Relaxed structures: Ru2AuAl3

In Ru2AuAl3, every Au atom was replaced by Cu or Zn. Each began in the structure of Ru2AuAl3, and the atoms and the lattice relaxed within its symmetry.

Ru2AuAl3 (Cmmm), relaxed in vdW-DF3-opt1 (Quantum ESPRESSO):
{"group": "Cmmm", "cell": {"a": 4.217, "b": 12.775, "c": 3.119}, "sites": [["Al", "2c", 0, 0.5, 0.5], ["Al", "4j", 0, 0.1789, 0.5], ["Au", "2a", 0, 0, 0], ["Ru", "4i", 0, 0.3399, 0]]}

Ru2AuAl3 (Cmmm), relaxed in r2SCAN+SOC (our DFT code):
{"group": "Cmmm", "cell": {"a": 4.201, "b": 12.72, "c": 3.111}, "sites": [["Al", "2c", 0, 0.5, 0.5], ["Al", "4j", 0, 0.1787, 0.5], ["Au", "2a", 0, 0, 0], ["Ru", "4i", 0, 0.3397, 0]]}

Ru2AuAl3 (Cmmm), relaxed in HSE06 (our DFT code):
{"group": "Cmmm", "cell": {"a": 4.193, "b": 12.676, "c": 3.108}, "sites": [["Al", "2c", 0, 0.5, 0.5], ["Al", "4j", 0, 0.1793, 0.5], ["Au", "2a", 0, 0, 0], ["Ru", "4i", 0, 0.3396, 0]]}

Ru2AuAl3 (Cmmm), relaxed in vdW-DF-C09 (SIESTA):
{"group": "Cmmm", "cell": {"a": 4.222, "b": 12.775, "c": 3.118}, "sites": [["Al", "2c", 0, 0.5, 0.5], ["Al", "4j", 0, 0.1786, 0.5], ["Au", "2a", 0, 0, 0], ["Ru", "4i", 0, 0.3399, 0]]}

Ru2CuAl3 (Cmmm), relaxed in vdW-DF-C09 (SIESTA):
{"group": "Cmmm", "cell": {"a": 4.14, "b": 12.552, "c": 3.055}, "sites": [["Al", "2c", 0, 0.5, 0.5], ["Al", "4j", 0, 0.173, 0.5], ["Cu", "2a", 0, 0, 0], ["Ru", "4i", 0, 0.341, 0]]}

Ru2ZnAl3 (Cmmm), unstable to distortion according to a learned potential, relaxed in vdW-DF3-opt1 (Quantum ESPRESSO):
{"group": "Cmmm", "cell": {"a": 4.176, "b": 12.699, "c": 3.086}, "sites": [["Al", "2c", 0, 0.5, 0.5], ["Al", "4j", 0, 0.1765, 0.5], ["Ru", "4i", 0, 0.3411, 0], ["Zn", "2a", 0, 0, 0]]}

Ru2ZnAl3 (Cmmm), unstable to distortion according to a learned potential, relaxed in r2SCAN+SOC (our DFT code):
{"group": "Cmmm", "cell": {"a": 4.172, "b": 12.662, "c": 3.075}, "sites": [["Al", "2c", 0, 0.5, 0.5], ["Al", "4j", 0, 0.1768, 0.5], ["Ru", "4i", 0, 0.3408, 0], ["Zn", "2a", 0, 0, 0]]}

Ru2ZnAl3 (Cmmm), unstable to distortion according to a learned potential, relaxed in HSE06 (our DFT code):
{"group": "Cmmm", "cell": {"a": 4.175, "b": 12.685, "c": 3.062}, "sites": [["Al", "2c", 0, 0.5, 0.5], ["Al", "4j", 0, 0.1783, 0.5], ["Ru", "4i", 0, 0.3409, 0], ["Zn", "2a", 0, 0, 0]]}

Ru2ZnAl3 (Cmmm), unstable to distortion according to a learned potential, relaxed in vdW-DF-C09 (SIESTA):
{"group": "Cmmm", "cell": {"a": 4.184, "b": 12.694, "c": 3.087}, "sites": [["Al", "2c", 0, 0.5, 0.5], ["Al", "4j", 0, 0.176, 0.5], ["Ru", "4i", 0, 0.3409, 0], ["Zn", "2a", 0, 0, 0]]}

Ru2CuAl3 (Cmmm), held on the lattice of Ru2AuAl3, relaxed in r2SCAN (our DFT code):
{"group": "Cmmm", "cell": {"a": 4.207, "b": 12.739, "c": 3.109}, "sites": [["Al", "2c", 0, 0.5, 0.5], ["Al", "4j", 0, 0.1749, 0.5], ["Cu", "2a", 0, 0, 0], ["Ru", "4i", 0, 0.3414, 0]]}

Ru2CuAl3 (Cmmm), held on the lattice of Ru2AuAl3, relaxed in PBEsol (our DFT code):
{"group": "Cmmm", "cell": {"a": 4.197, "b": 12.709, "c": 3.103}, "sites": [["Al", "2c", 0, 0.5, 0.5], ["Al", "4j", 0, 0.1746, 0.5], ["Cu", "2a", 0, 0, 0], ["Ru", "4i", 0, 0.3413, 0]]}

Ru2CuAl3 (Cmmm), held on the lattice of Ru2AuAl3, relaxed in HSE06 (our DFT code):
{"group": "Cmmm", "cell": {"a": 4.193, "b": 12.676, "c": 3.108}, "sites": [["Al", "2c", 0, 0.5, 0.5], ["Al", "4j", 0, 0.1764, 0.5], ["Cu", "2a", 0, 0, 0], ["Ru", "4i", 0, 0.3419, 0]]}

Ru2CuAl3 (Cmmm), held on the lattice of Ru2AuAl3, relaxed in vdW-DF-C09 (SIESTA):
{"group": "Cmmm", "cell": {"a": 4.222, "b": 12.775, "c": 3.118}, "sites": [["Al", "2c", 0, 0.5, 0.5], ["Al", "4j", 0, 0.1742, 0.5], ["Cu", "2a", 0, 0, 0], ["Ru", "4i", 0, 0.3414, 0]]}
